Relaxed structures: I41/amd Mg2NF(001) on Fm-3m LiF(100)

1 cell of Mg2NF(001) on 2 of LiF(100), with [010] along [001]; the film is strained by −4.6% and −4.6% in the plane and +4.3% along its normal. The learned potential PET-MAD placed the film on the substrate, for up to three pairs of terminations. DFT then relaxed up to 6 Å on each side of the interface, with the rest of the substrate held and the rest of the film rigid, and the same atoms of each slab alone.

The interface (26 F, 18 Li, 16 Mg and 8 N atoms), relaxed in r2SCAN+rVV10:
68
Lattice="2.8046 2.8046 0 -2.8046 2.8046 0 0 0 50.4" pbc="T T F"
F -1.398 1.402 6.558
Li -2.803 2.803 6.641
Li 0.001 2.803 6.641
F -1.398 4.207 6.558
Li -1.398 1.404 8.574
F -2.802 2.804 8.585
F 0.003 2.804 8.585
Li -1.398 4.209 8.574
Li 0 0 10.574
F -1.402 1.402 10.574
F 1.402 1.402 10.574
Li 0 2.805 10.574
F 0 0 12.557
Li -1.402 1.402 12.557
Li 1.402 1.402 12.557
F 0 2.805 12.557
Li 0 0 14.54
F -1.402 1.402 14.54
F 1.402 1.402 14.54
Li 0 2.805 14.54
F 0 0 16.524
Li -1.402 1.402 16.524
Li 1.402 1.402 16.524
F 0 2.805 16.524
F -1.402 1.403 18.511
F 1.402 1.403 18.511
Li -0.002 2.805 18.506
Li 2.803 2.805 18.516
F 0 0.001 20.509
Li 1.401 1.403 20.482
F 0 2.806 20.501
Li 1.4 4.208 20.517
Li 0 2.805 22.427
F -1.402 1.404 22.453
F 1.403 1.404 22.566
Li 0 0.001 22.66
F 0.001 2.807 24.508
Mg 1.403 1.404 24.587
N 0 0.002 25.036
Mg -1.402 1.404 25.323
Mg 0.001 0.002 27.15
N -1.402 1.405 27.574
F 1.403 1.405 27.663
Mg 0.001 2.807 28.044
Mg -1.402 1.405 29.775
F 0.001 0.002 30.201
N 0.001 2.807 30.205
Mg 1.403 1.404 30.633
Mg 0 2.806 32.378
F -1.401 1.403 32.809
N 1.403 1.405 32.808
Mg 0.002 0.002 33.237
Mg 1.403 1.405 34.982
N 0.001 0.002 35.413
F 0.001 2.807 35.408
Mg -1.402 1.404 35.84
Mg 0 0.002 37.586
N -1.401 1.405 38.015
F 1.403 1.403 38.016
Mg 0.001 2.807 38.444
Mg -1.401 1.404 40.169
F 0 0.001 40.483
N 0 2.805 40.636
Mg 1.401 1.402 41.059
Mg 0 2.806 42.902
N 1.4 1.401 43.16
Mg 2.803 2.805 43.727
F 1.397 4.203 43.898

The strained slab of I41/amd Mg2NF(001) alone (8 F, 16 Mg and 8 N atoms), relaxed in r2SCAN+rVV10:
32
Lattice="2.8046 2.8046 0 -2.8046 2.8046 0 0 0 33.6" pbc="T T F"
F 0.003 2.808 7.014
Mg 1.404 1.405 7.179
N 0.002 0.004 7.728
Mg -1.402 1.404 8.002
Mg 0.002 0.003 9.84
N -1.401 1.406 10.251
F 1.404 1.405 10.399
Mg 0.002 2.808 10.734
Mg -1.401 1.406 12.463
F 0.002 0.003 12.889
N 0.002 2.808 12.893
Mg 1.404 1.405 13.321
Mg 0.001 2.807 15.066
F -1.4 1.404 15.497
N 1.404 1.405 15.496
Mg 0.003 0.003 15.925
Mg 1.404 1.406 17.67
N 0.002 0.003 18.101
F 0.002 2.808 18.096
Mg -1.401 1.405 18.528
Mg 0.001 0.003 20.273
N -1.401 1.405 20.703
F 1.404 1.404 20.704
Mg 0.003 2.808 21.132
Mg -1.4 1.405 22.857
F 0.001 0.002 23.172
N 0.001 2.806 23.325
Mg 1.402 1.403 23.747
Mg 0.001 2.807 25.59
N 1.401 1.402 25.848
Mg 0 0.001 26.415
F 1.398 4.204 26.586
